Relaxed structures from a DFT study of O on Si's site at the single Shockley stacking fault (4,2) on (0001) in SiC (P63mc)

They can include metastable forms and reference structures, such as a clean host or a free molecule. Learned potentials proposed many of the starting structures, and made any amorphous part.

A guest at one site (C144OSi143), relaxed in r2SCAN:
288
Lattice="9.2357 -5.3322 0 0 10.6644 0 -1.5393 -0.8887 30.214" pbc="T T T"
Si 7.696 -2.672 0.002
Si 3.078 -0.006 0.002
Si 6.157 -0.006 0.002
Si 1.539 2.66 0.002
Si 4.618 2.66 0.002
Si 7.697 2.66 0.002
Si 0 5.326 0.002
Si 3.078 5.326 0.002
Si 6.157 5.326 0.002
Si 1.539 7.992 0.002
Si 4.617 7.992 0.002
Si 0 10.658 0.002
C 4.617 -2.678 1.896
C 7.695 -2.679 1.896
C 0 -0.012 1.896
C 3.078 -0.012 1.895
C 6.157 -0.012 1.896
C 1.539 2.654 1.896
C 4.618 2.654 1.896
C 7.697 2.653 1.896
C 0 5.319 1.896
C 3.078 5.32 1.896
C 6.156 5.319 1.896
C 1.54 7.986 1.896
Si 6.155 -3.569 2.521
Si 1.539 -0.901 2.521
Si 4.618 -0.901 2.521
Si 7.697 -0.903 2.521
Si -0.001 1.764 2.521
Si 3.078 1.765 2.522
Si 6.158 1.764 2.521
Si 1.539 4.43 2.523
Si 4.617 4.43 2.523
Si 7.696 4.43 2.521
Si 0.002 7.095 2.521
Si 3.078 7.096 2.522
C 6.153 -3.576 4.41
C 1.539 -0.907 4.409
C 4.618 -0.907 4.409
C 7.697 -0.909 4.41
C -0.001 1.759 4.409
C 3.078 1.759 4.41
C 6.158 1.759 4.409
C 1.54 4.424 4.412
C 4.617 4.424 4.412
C 7.696 4.423 4.41
C 0.004 7.088 4.41
C 3.078 7.09 4.412
Si 7.694 -4.463 5.035
Si 3.078 -1.797 5.036
Si 6.156 -1.799 5.035
Si 1.539 0.87 5.037
Si 4.618 0.87 5.037
Si 7.699 0.869 5.035
Si 0.001 3.534 5.039
Si 3.078 3.535 5.041
Si 6.156 3.534 5.039
Si 1.543 6.199 5.043
Si 4.614 6.199 5.043
Si 0.001 8.865 5.035
C 7.692 -4.468 6.92
C 3.078 -1.803 6.923
C 6.157 -1.807 6.92
C 1.537 0.865 6.925
C 4.619 0.865 6.925
C 7.7 0.865 6.92
C 0.003 3.53 6.929
C 3.078 3.527 6.931
C 6.154 3.53 6.929
C 1.546 6.191 6.937
C 4.611 6.191 6.937
C 0 8.858 6.92
Si -0.006 -0.029 7.545
Si 6.163 -0.029 7.545
Si 4.617 -2.693 7.558
Si 7.698 -2.692 7.556
Si 3.078 -0.026 7.551
Si 1.543 2.641 7.565
Si 4.614 2.641 7.565
Si 7.695 2.64 7.556
Si 0.001 5.307 7.56
Si 3.078 5.291 7.585
Si 6.156 5.307 7.56
Si 1.54 7.972 7.558
C 7.701 -2.694 9.449
C -0.014 -0.037 9.427
C 3.078 -0.028 9.44
C 6.171 -0.037 9.427
C 7.691 2.638 9.449
C 4.616 -2.697 9.452
C 1.54 2.634 9.465
C 4.617 2.634 9.465
C 0.003 5.306 9.453
C 3.078 5.27 9.506
C 6.154 5.306 9.453
C 1.541 7.968 9.452
Si 7.696 -4.47 10.074
Si 3.078 -1.801 10.072
Si 6.161 -1.806 10.07
Si 1.532 0.852 10.052
Si 4.625 0.852 10.052
Si 7.697 0.862 10.074
Si 0.001 3.531 10.082
Si 6.156 3.531 10.082
Si 1.54 6.191 10.087
Si 4.617 6.191 10.087
Si -0.004 8.858 10.071
Si 3.078 3.467 10.155
C 1.333 0.755 11.87
C 4.824 0.755 11.87
C 7.679 -4.459 11.962
C 3.078 -1.795 11.959
C 6.168 -1.81 11.958
C 7.714 0.873 11.962
C 0 3.546 11.971
C 6.157 3.546 11.971
C 1.544 6.208 11.971
C 4.613 6.208 11.971
C -0.011 8.855 11.958
C 3.078 3.523 12.135
Si 6.156 -3.569 12.591
Si 1.534 -0.917 12.578
Si 4.623 -0.917 12.578
Si 7.692 -0.897 12.589
Si -0.015 1.773 12.589
Si 6.172 1.773 12.589
Si 1.512 4.45 12.628
Si 4.645 4.45 12.628
Si 7.7 4.435 12.589
Si 0.001 7.095 12.591
Si 3.078 7.101 12.592
O 3.079 2.153 12.866
C 3.078 1.941 14.401
C 6.158 -3.529 14.48
C 1.541 -0.862 14.46
C 4.616 -0.862 14.46
C 7.692 -0.866 14.479
C -0.002 1.801 14.475
C 6.159 1.801 14.475
C 1.519 4.489 14.501
C 4.638 4.489 14.501
C 7.7 4.466 14.479
C -0.001 7.136 14.48
C 3.078 7.131 14.479
Si 3.078 0.067 15.012
Si 4.615 -2.639 15.099
Si 7.695 -2.641 15.103
Si 0.004 0.024 15.097
Si 6.153 0.024 15.097
Si 1.511 2.722 15.104
Si 4.646 2.722 15.104
Si 7.698 2.692 15.103
Si -0.015 5.368 15.115
Si 3.078 5.361 15.112
Si 6.171 5.368 15.115
Si 1.542 8.026 15.099
C 3.078 0.061 16.934
C 4.617 -2.636 16.985
C 7.697 -2.64 16.992
C 0.002 0.026 16.986
C 6.155 0.026 16.986
C 1.539 2.697 16.988
C 4.618 2.697 16.988
C 7.695 2.693 16.992
C -0.005 5.363 16.999
C 3.078 5.361 16.996
C 6.162 5.363 16.999
C 1.54 8.029 16.985
Si 7.701 -4.416 17.625
Si 6.157 -1.75 17.62
Si 3.078 -1.734 17.595
Si 1.54 0.92 17.608
Si 4.617 0.92 17.608
Si 7.692 0.916 17.625
Si -0.003 3.584 17.625
Si 3.078 3.583 17.621
Si 6.16 3.584 17.625
Si 1.539 6.251 17.623
Si 4.618 6.251 17.623
Si 0 8.914 17.62
C 7.698 -4.421 19.517
C 6.158 -1.755 19.513
C 3.078 -1.745 19.497
C 1.541 0.911 19.506
C 4.616 0.911 19.506
C 7.694 0.911 19.517
C 0 3.578 19.516
C 3.078 3.577 19.514
C 6.157 3.578 19.516
C 1.539 6.246 19.515
C 4.617 6.246 19.515
C -0.001 8.91 19.513
Si 4.616 -2.64 20.134
Si 7.697 -2.644 20.141
Si 0.002 0.022 20.138
Si 3.078 0.024 20.135
Si 6.155 0.022 20.138
Si 1.54 2.687 20.138
Si 4.617 2.687 20.138
Si 7.696 2.688 20.141
Si 0 5.355 20.14
Si 3.078 5.355 20.14
Si 6.157 5.355 20.14
Si 1.541 8.024 20.134
C 4.616 -2.648 22.023
C 7.696 -2.649 22.028
C 0.001 0.017 22.026
C 3.078 0.017 22.024
C 6.156 0.017 22.026
C 1.539 2.682 22.026
C 4.618 2.682 22.026
C 7.697 2.683 22.028
C 0 5.349 22.027
C 3.078 5.348 22.027
C 6.157 5.349 22.027
C 1.541 8.016 22.023
Si 6.156 -3.539 22.658
Si 1.54 -0.873 22.658
Si 4.617 -0.873 22.658
Si 7.696 -0.873 22.659
Si 0 1.793 22.659
Si 3.078 1.792 22.659
Si 6.157 1.793 22.659
Si 1.539 4.458 22.659
Si 4.618 4.458 22.659
Si 7.697 4.459 22.659
Si 0.001 7.126 22.658
Si 3.078 7.125 22.658
C 6.156 -3.545 24.552
C 1.539 -0.879 24.553
C 4.617 -0.879 24.553
C 7.696 -0.879 24.553
C 0 1.787 24.553
C 3.078 1.786 24.553
C 6.157 1.787 24.553
C 1.539 4.452 24.553
C 4.618 4.452 24.553
C 7.697 4.453 24.553
C 0.001 7.119 24.552
C 3.078 7.119 24.552
Si 4.617 -2.658 25.179
Si 7.696 -2.658 25.179
Si 0 0.008 25.179
Si 3.078 0.008 25.179
Si 6.157 0.008 25.179
Si 1.539 2.674 25.179
Si 4.618 2.674 25.179
Si 7.697 2.674 25.179
Si 0 5.341 25.178
Si 3.078 5.34 25.178
Si 6.157 5.341 25.179
Si 1.54 8.007 25.179
C 4.618 -2.664 27.067
C 7.696 -2.664 27.067
C 0 0.002 27.067
C 3.078 0.002 27.067
C 6.157 0.002 27.067
C 1.539 2.668 27.067
C 4.618 2.668 27.067
C 7.696 2.668 27.067
C 0 5.334 27.067
C 3.078 5.334 27.067
C 6.157 5.334 27.067
C 1.539 8 27.067
Si 7.696 -4.442 27.695
Si 3.078 -1.776 27.695
Si 6.157 -1.776 27.695
Si 1.539 0.89 27.695
Si 4.618 0.89 27.695
Si 7.696 0.89 27.695
Si 0 3.556 27.695
Si 3.078 3.556 27.695
Si 6.157 3.556 27.695
Si 1.539 6.222 27.695
Si 4.618 6.222 27.695
Si 0 8.888 27.695
C 7.696 -4.448 29.583
C 3.078 -1.782 29.583
C 6.157 -1.782 29.583
C 1.539 0.884 29.583
C 4.618 0.884 29.583
C 7.697 0.884 29.583
C 0 3.55 29.583
C 3.078 3.55 29.583
C 6.157 3.55 29.583
C 1.539 6.216 29.583
C 4.617 6.216 29.583
C 0 8.882 29.583

A guest at one site (C144OSi143), relaxed in r2SCAN:
288
Lattice="9.2357 -5.3322 0 0 10.6644 0 -1.5393 -0.8887 30.214" pbc="T T T"
Si 4.618 -2.667 -0.002
Si 7.696 -2.666 -0.002
Si 0 -0.001 -0.002
Si 3.078 0 -0.002
Si 6.157 0 -0.002
Si 1.539 2.666 -0.002
Si 4.618 2.666 -0.002
Si 7.696 2.666 -0.002
Si 0 5.332 -0.002
Si 3.078 5.332 -0.002
Si 6.157 5.332 -0.002
Si 1.539 7.998 -0.002
C 4.618 -2.667 1.891
C 7.696 -2.666 1.891
C 0 -0.001 1.892
C 3.078 -0.001 1.891
C 6.156 0 1.891
C 1.539 2.666 1.891
C 4.618 2.666 1.891
C 7.696 2.666 1.891
C -0.001 5.332 1.891
C 3.079 5.332 1.892
C 6.157 5.332 1.891
C 1.539 7.998 1.891
Si 6.157 -3.555 2.515
Si 1.539 -0.89 2.515
Si 4.617 -0.889 2.515
Si 7.695 -0.888 2.514
Si -0.001 1.777 2.515
Si 3.079 1.777 2.514
Si 6.157 1.778 2.515
Si 1.539 4.444 2.515
Si 4.618 4.444 2.515
Si 7.696 4.443 2.516
Si 0 7.11 2.515
Si 3.079 7.109 2.516
C 6.157 -3.556 4.403
C 1.539 -0.89 4.403
C 4.617 -0.889 4.403
C 7.694 -0.888 4.401
C -0.001 1.777 4.402
C 3.079 1.777 4.401
C 6.157 1.778 4.403
C 1.539 4.444 4.402
C 4.619 4.444 4.403
C 7.697 4.443 4.404
C 0.001 7.11 4.403
C 3.079 7.109 4.404
Si 7.696 -4.444 5.029
Si 3.079 -1.778 5.03
Si 6.156 -1.779 5.028
Si 1.539 0.887 5.025
Si 4.618 0.888 5.028
Si 7.697 0.89 5.028
Si -0.003 3.556 5.024
Si 3.08 3.555 5.025
Si 6.157 3.555 5.03
Si 1.539 6.221 5.029
Si 4.618 6.22 5.03
Si 0 8.886 5.03
C 7.695 -4.445 6.918
C 3.079 -1.778 6.919
C 6.155 -1.781 6.914
C 1.54 0.888 6.911
C 4.621 0.887 6.915
C 7.698 0.892 6.914
C -0.006 3.558 6.909
C 3.079 3.555 6.911
C 6.157 3.554 6.919
C 1.54 6.222 6.918
C 4.618 6.22 6.919
C 0.001 8.887 6.919
Si 7.694 -2.667 7.546
Si 0 0.001 7.546
Si 3.081 0.001 7.545
Si 6.163 -0.004 7.543
Si 1.533 2.67 7.525
Si 4.618 2.663 7.545
Si -0.001 5.334 7.546
Si 3.078 5.331 7.546
Si 4.617 -2.668 7.553
Si 7.697 2.667 7.553
Si 6.156 5.331 7.552
Si 1.54 7.999 7.552
C 4.615 -2.671 9.45
C 7.693 -2.669 9.44
C 0.002 0.006 9.442
C 3.08 0.005 9.44
C 6.171 -0.008 9.428
C 1.522 2.676 9.405
C 4.614 2.662 9.44
C 7.699 2.671 9.45
C 0 5.337 9.44
C 3.074 5.327 9.442
C 6.156 5.329 9.447
C 1.541 8.001 9.447
Si 1.543 0.914 10.029
Si 3.058 3.539 10.029
Si 7.695 -4.443 10.068
Si 3.08 -1.772 10.072
Si 6.155 -1.782 10.072
Si 4.627 0.883 10.058
Si 7.699 0.892 10.072
Si -0.01 3.561 10.061
Si 6.153 3.551 10.072
Si 1.538 6.221 10.068
Si 4.611 6.209 10.072
Si 0.007 8.898 10.072
C 4.83 0.766 11.883
C 1.56 1.05 11.914
C 2.949 3.456 11.914
C 7.697 -4.448 11.957
C 3.084 -1.769 11.962
C 6.157 -1.81 11.962
C 7.724 0.905 11.962
C 6.152 3.545 11.962
C -0.034 3.574 11.952
C 1.544 6.223 11.957
C 4.586 6.167 11.961
C 0.031 8.941 11.961
O 2.749 1.968 12.326
Si 6.145 -3.588 12.59
Si 4.626 -0.908 12.6
Si 7.679 -0.879 12.588
Si 1.595 -0.808 12.595
Si -0.026 1.816 12.591
Si 6.178 1.779 12.6
Si 1.492 4.446 12.591
Si 4.575 4.354 12.595
Si 7.698 4.449 12.591
Si 0.022 7.137 12.59
Si 3.074 7.106 12.591
C 6.153 -3.564 14.478
C 1.549 -0.872 14.478
C 4.62 -0.896 14.486
C 7.69 -0.885 14.477
C -0.004 1.786 14.475
C 6.165 1.779 14.486
C 1.53 4.442 14.475
C 4.608 4.427 14.478
C 7.699 4.445 14.478
C 0.006 7.118 14.478
C 3.078 7.107 14.478
C 3.084 1.774 14.741
Si 4.617 -2.672 15.109
Si 7.69 -2.664 15.105
Si 0.002 0.008 15.103
Si 3.088 -0.014 15.128
Si 6.154 0.002 15.11
Si 1.528 2.672 15.119
Si 4.635 2.665 15.128
Si 7.701 2.669 15.109
Si -0.005 5.336 15.105
Si 3.072 5.326 15.103
Si 6.153 5.324 15.102
Si 1.544 8.005 15.102
C 4.617 -2.671 16.997
C 7.692 -2.665 16.993
C 0.001 0.003 16.992
C 3.081 -0.013 17.021
C 6.156 0 16.998
C 1.527 2.673 17.015
C 4.631 2.67 17.021
C 7.7 2.669 16.997
C -0.003 5.334 16.993
C 3.077 5.33 16.992
C 6.156 5.329 16.992
C 1.541 8 16.992
Si 7.695 -4.443 17.623
Si 3.08 -1.785 17.638
Si 6.154 -1.778 17.628
Si 1.54 0.89 17.631
Si 4.619 0.888 17.637
Si 7.695 0.891 17.628
Si -0.007 3.559 17.634
Si 3.078 3.553 17.631
Si 6.164 3.557 17.638
Si 1.538 6.221 17.623
Si 4.617 6.217 17.626
Si 0.003 8.889 17.626
C 7.696 -4.443 19.519
C 3.079 -1.783 19.529
C 6.156 -1.778 19.522
C 1.539 0.888 19.524
C 4.619 0.888 19.528
C 7.696 0.89 19.522
C -0.005 3.557 19.526
C 3.078 3.555 19.524
C 6.162 3.557 19.529
C 1.538 6.22 19.519
C 4.618 6.218 19.52
C 0.002 8.888 19.52
Si 4.618 -2.669 20.148
Si 7.694 -2.666 20.147
Si 0 0 20.145
Si 3.078 -0.002 20.147
Si 6.157 0 20.147
Si 1.538 2.667 20.146
Si 4.619 2.667 20.148
Si 7.699 2.667 20.148
Si -0.001 5.333 20.147
Si 3.078 5.332 20.145
Si 6.158 5.333 20.147
Si 1.539 7.996 20.147
C 4.618 -2.667 22.034
C 7.696 -2.667 22.034
C -0.001 0 22.033
C 3.078 -0.001 22.034
C 6.158 -0.001 22.034
C 1.539 2.666 22.033
C 4.618 2.666 22.034
C 7.697 2.666 22.034
C 0 5.333 22.034
C 3.078 5.332 22.033
C 6.157 5.333 22.034
C 1.538 7.997 22.034
Si 6.157 -3.555 22.666
Si 1.539 -0.889 22.664
Si 4.618 -0.889 22.664
Si 7.697 -0.889 22.665
Si 0 1.777 22.664
Si 3.078 1.777 22.664
Si 6.157 1.777 22.664
Si 1.539 4.443 22.664
Si 4.618 4.444 22.664
Si 7.696 4.443 22.665
Si 0 7.109 22.666
Si 3.078 7.109 22.665
C 6.157 -3.555 24.558
C 1.539 -0.889 24.557
C 4.618 -0.889 24.557
C 7.697 -0.889 24.557
C 0 1.777 24.557
C 3.078 1.777 24.557
C 6.157 1.777 24.557
C 1.539 4.443 24.557
C 4.618 4.443 24.557
C 7.696 4.443 24.557
C 0 7.109 24.558
C 3.078 7.109 24.557
Si 4.618 -2.667 25.182
Si 7.696 -2.667 25.182
Si 0 0 25.181
Si 3.078 0 25.181
Si 6.157 -0.001 25.181
Si 1.539 2.666 25.181
Si 4.618 2.666 25.181
Si 7.696 2.666 25.182
Si 0 5.332 25.182
Si 3.078 5.332 25.181
Si 6.157 5.332 25.182
Si 1.539 7.998 25.182
C 4.618 -2.666 27.069
C 7.696 -2.667 27.069
C 0 0 27.069
C 3.078 0 27.069
C 6.157 0 27.069
C 1.539 2.666 27.069
C 4.618 2.666 27.069
C 7.696 2.666 27.069
C 0 5.332 27.069
C 3.078 5.332 27.069
C 6.157 5.332 27.069
C 1.539 7.998 27.069
Si 7.696 -4.444 27.695
Si 3.078 -1.778 27.695
Si 6.157 -1.778 27.695
Si 1.539 0.888 27.694
Si 4.618 0.888 27.694
Si 7.696 0.888 27.695
Si 0 3.554 27.695
Si 3.078 3.554 27.694
Si 6.157 3.554 27.695
Si 1.539 6.22 27.695
Si 4.618 6.22 27.695
Si 0 8.887 27.695
C 7.696 -4.444 29.582
C 3.078 -1.778 29.582
C 6.157 -1.778 29.582
C 1.539 0.888 29.582
C 4.618 0.889 29.582
C 7.696 0.888 29.582
C 0 3.555 29.582
C 3.078 3.555 29.582
C 6.157 3.554 29.582
C 1.539 6.221 29.582
C 4.618 6.221 29.582
C 0 8.887 29.582

A guest at one site (C144OSi143), relaxed in r2SCAN:
288
Lattice="9.2357 -5.3322 0 0 10.6644 0 -1.5393 -0.8887 30.214" pbc="T T T"
Si 4.619 -2.666 0.007
Si 7.698 -2.666 0.007
Si 0.002 0 0.007
Si 3.08 0 0.006
Si 6.158 0 0.007
Si 1.541 2.666 0.006
Si 4.62 2.666 0.006
Si 7.699 2.666 0.007
Si 0.001 5.332 0.007
Si 3.08 5.332 0.007
Si 6.159 5.333 0.007
Si 1.541 7.998 0.007
C 4.619 -2.666 1.9
C 7.697 -2.666 1.899
C 0.001 0 1.9
C 3.08 0 1.899
C 6.158 0 1.9
C 1.541 2.666 1.899
C 4.619 2.666 1.899
C 7.698 2.666 1.9
C 0.001 5.332 1.9
C 3.08 5.332 1.9
C 6.159 5.332 1.9
C 1.541 7.998 1.899
Si 6.158 -3.555 2.524
Si 1.541 -0.889 2.523
Si 4.619 -0.889 2.524
Si 7.697 -0.889 2.524
Si 0.001 1.777 2.523
Si 3.08 1.777 2.523
Si 6.158 1.777 2.524
Si 1.541 4.443 2.524
Si 4.619 4.443 2.524
Si 7.698 4.443 2.524
Si 0.001 7.109 2.524
Si 3.08 7.109 2.524
C 6.158 -3.555 4.411
C 1.54 -0.889 4.411
C 4.619 -0.889 4.411
C 7.697 -0.889 4.411
C 0.001 1.777 4.411
C 3.08 1.777 4.411
C 6.158 1.777 4.411
C 1.54 4.443 4.411
C 4.619 4.443 4.411
C 7.697 4.443 4.411
C 0.001 7.109 4.411
C 3.079 7.109 4.411
Si 7.697 -4.444 5.037
Si 3.079 -1.778 5.036
Si 6.158 -1.778 5.037
Si 1.54 0.888 5.036
Si 4.619 0.888 5.036
Si 7.697 0.888 5.037
Si 0.001 3.554 5.036
Si 3.079 3.554 5.036
Si 6.158 3.554 5.037
Si 1.54 6.22 5.037
Si 4.619 6.22 5.037
Si 0.001 8.886 5.037
C 7.697 -4.444 6.924
C 3.079 -1.778 6.923
C 6.158 -1.778 6.924
C 1.54 0.888 6.923
C 4.618 0.888 6.924
C 7.697 0.888 6.924
C 0 3.554 6.923
C 3.079 3.554 6.924
C 6.158 3.554 6.924
C 1.54 6.22 6.924
C 4.618 6.22 6.924
C 0 8.886 6.924
Si 4.618 -2.667 7.554
Si 7.697 -2.667 7.554
Si 0 -0.001 7.554
Si 3.079 -0.001 7.554
Si 6.158 -0.001 7.554
Si 1.54 2.665 7.554
Si 4.618 2.665 7.554
Si 7.697 2.665 7.554
Si 0 5.332 7.554
Si 3.079 5.332 7.554
Si 6.157 5.331 7.554
Si 1.54 7.998 7.554
C 4.618 -2.667 9.447
C 7.697 -2.667 9.447
C 0 -0.001 9.447
C 3.079 -0.001 9.446
C 6.157 -0.001 9.447
C 1.539 2.665 9.446
C 4.618 2.665 9.447
C 7.696 2.665 9.448
C 0 5.332 9.447
C 3.078 5.332 9.447
C 6.157 5.331 9.448
C 1.539 7.998 9.447
Si 7.696 -4.445 10.071
Si 3.079 -1.779 10.07
Si 6.158 -1.779 10.071
Si 1.539 0.888 10.069
Si 4.618 0.887 10.07
Si 7.696 0.887 10.072
Si 0 3.554 10.07
Si 3.078 3.554 10.07
Si 6.157 3.554 10.072
Si 1.539 6.221 10.071
Si 4.618 6.22 10.072
Si 0 8.886 10.071
C 7.696 -4.445 11.958
C 3.079 -1.779 11.957
C 6.158 -1.779 11.958
C 1.539 0.888 11.956
C 4.617 0.887 11.957
C 7.696 0.887 11.96
C 0 3.555 11.957
C 3.077 3.554 11.957
C 6.156 3.553 11.96
C 1.539 6.222 11.958
C 4.617 6.22 11.96
C -0.001 8.886 11.958
Si 6.157 -3.556 12.586
Si 1.54 -0.89 12.581
Si 4.62 -0.891 12.583
Si 7.697 -0.891 12.586
Si 0 1.777 12.581
Si 3.078 1.776 12.582
Si 6.155 1.775 12.585
Si 1.539 4.445 12.583
Si 4.615 4.441 12.585
Si 7.696 4.442 12.584
Si -0.001 7.108 12.586
Si 3.078 7.109 12.586
C 6.156 -3.557 14.475
C 1.541 -0.89 14.467
C 4.621 -0.892 14.469
C 7.697 -0.892 14.477
C 0 1.778 14.467
C 3.077 1.775 14.469
C 6.153 1.773 14.473
C 1.539 4.447 14.469
C 4.613 4.44 14.473
C 7.697 4.443 14.472
C -0.002 7.109 14.475
C 3.077 7.111 14.477
Si 4.617 -2.667 15.102
Si 7.697 -2.671 15.1
Si 0.005 0.002 15.087
Si 3.083 -0.004 15.092
Si 6.157 -0.005 15.103
Si 1.539 2.67 15.092
Si 4.613 2.662 15.101
Si 7.69 2.663 15.094
Si 0 5.331 15.102
Si 3.075 5.333 15.103
Si 6.152 5.327 15.094
Si 1.536 8 15.1
C 4.617 -2.667 16.991
C 7.7 -2.679 16.992
C 0.014 0.007 16.975
C 3.087 -0.006 16.971
C 6.161 -0.008 16.994
C 1.539 2.675 16.971
C 4.609 2.66 16.991
C 7.686 2.663 16.978
C 0 5.33 16.991
C 3.074 5.338 16.994
C 6.151 5.324 16.978
C 1.531 8.006 16.992
Si 7.704 -4.471 17.59
Si 3.077 -1.772 17.62
Si 6.164 -1.791 17.623
Si 1.559 0.899 17.604
Si 4.619 0.88 17.623
Si 7.697 0.888 17.618
Si 0.005 3.549 17.62
Si 6.145 3.547 17.617
Si 3.072 3.559 17.623
Si 1.532 6.233 17.623
Si 4.618 6.221 17.618
Si -0.019 8.906 17.59
C 1.752 1.011 19.435
C 7.744 -4.611 19.488
C 3.082 -1.768 19.517
C 6.197 -1.833 19.519
C 4.648 0.87 19.519
C 7.706 0.894 19.514
C 6.126 3.536 19.513
C 0.011 3.552 19.517
C 3.078 3.589 19.519
C 4.628 6.226 19.514
C 1.512 6.282 19.519
C -0.121 9.01 19.488
O -0.328 -0.19 19.942
Si 4.626 -2.671 20.146
Si 6.185 -0.025 20.144
Si 4.602 2.656 20.144
Si 0.001 5.34 20.146
Si 3.071 5.368 20.144
Si 7.761 -2.744 20.152
Si 3.102 -0.003 20.155
Si 1.549 2.686 20.155
Si 7.655 2.669 20.15
Si 6.14 5.294 20.15
Si 1.505 8.093 20.152
C 4.624 -2.666 22.032
C 7.71 -2.681 22.033
C 3.089 0 22.04
C 6.167 -0.007 22.03
C 1.545 2.674 22.04
C 4.615 2.663 22.033
C 7.692 2.669 22.033
C 0.003 5.336 22.032
C 3.078 5.343 22.03
C 6.158 5.325 22.033
C 1.533 8.016 22.033
C 0.008 0.004 22.306
Si 6.163 -3.561 22.666
Si 1.56 -0.887 22.691
Si 4.626 -0.89 22.668
Si 7.704 -0.894 22.662
Si 0.012 1.794 22.691
Si 3.079 1.777 22.672
Si 6.156 1.774 22.665
Si 4.615 4.443 22.665
Si 7.688 4.438 22.687
Si 1.543 4.45 22.668
Si -0.002 7.117 22.666
Si 3.078 7.117 22.662
C 6.161 -3.557 24.561
C 1.557 -0.894 24.588
C 4.624 -0.889 24.561
C 7.7 -0.889 24.557
C 0.005 1.794 24.588
C 3.08 1.777 24.566
C 6.157 1.775 24.559
C 1.543 4.448 24.561
C 4.616 4.444 24.559
C 7.684 4.436 24.585
C 0.001 7.113 24.561
C 3.08 7.112 24.557
Si 4.621 -2.666 25.185
Si 7.698 -2.663 25.194
Si 0.002 0.001 25.184
Si 3.087 0 25.197
Si 6.161 -0.001 25.185
Si 1.545 2.672 25.197
Si 4.619 2.666 25.186
Si 7.695 2.663 25.194
Si 0.002 5.334 25.185
Si 3.08 5.335 25.185
Si 6.154 5.331 25.194
Si 1.544 7.997 25.194
C 4.619 -2.666 27.074
C 7.696 -2.665 27.08
C 0.002 0 27.077
C 3.084 0.002 27.082
C 6.16 0 27.074
C 1.544 2.669 27.082
C 4.621 2.667 27.075
C 7.698 2.663 27.08
C 0.002 5.332 27.074
C 3.081 5.334 27.074
C 6.156 5.334 27.08
C 1.541 7.996 27.08
Si 7.698 -4.444 27.703
Si 3.081 -1.777 27.703
Si 6.158 -1.777 27.703
Si 1.541 0.889 27.703
Si 4.622 0.89 27.704
Si 7.699 0.887 27.704
Si 0.002 3.555 27.703
Si 3.083 3.556 27.704
Si 6.159 3.555 27.703
Si 1.541 6.22 27.703
Si 4.619 6.222 27.704
Si 0.002 8.887 27.703
C 7.698 -4.443 29.59
C 3.08 -1.778 29.59
C 6.158 -1.777 29.59
C 1.541 0.889 29.59
C 4.621 0.89 29.591
C 7.698 0.888 29.59
C 0.002 3.555 29.59
C 3.082 3.556 29.591
C 6.159 3.555 29.59
C 1.541 6.22 29.59
C 4.619 6.222 29.59
C 0.002 8.887 29.59
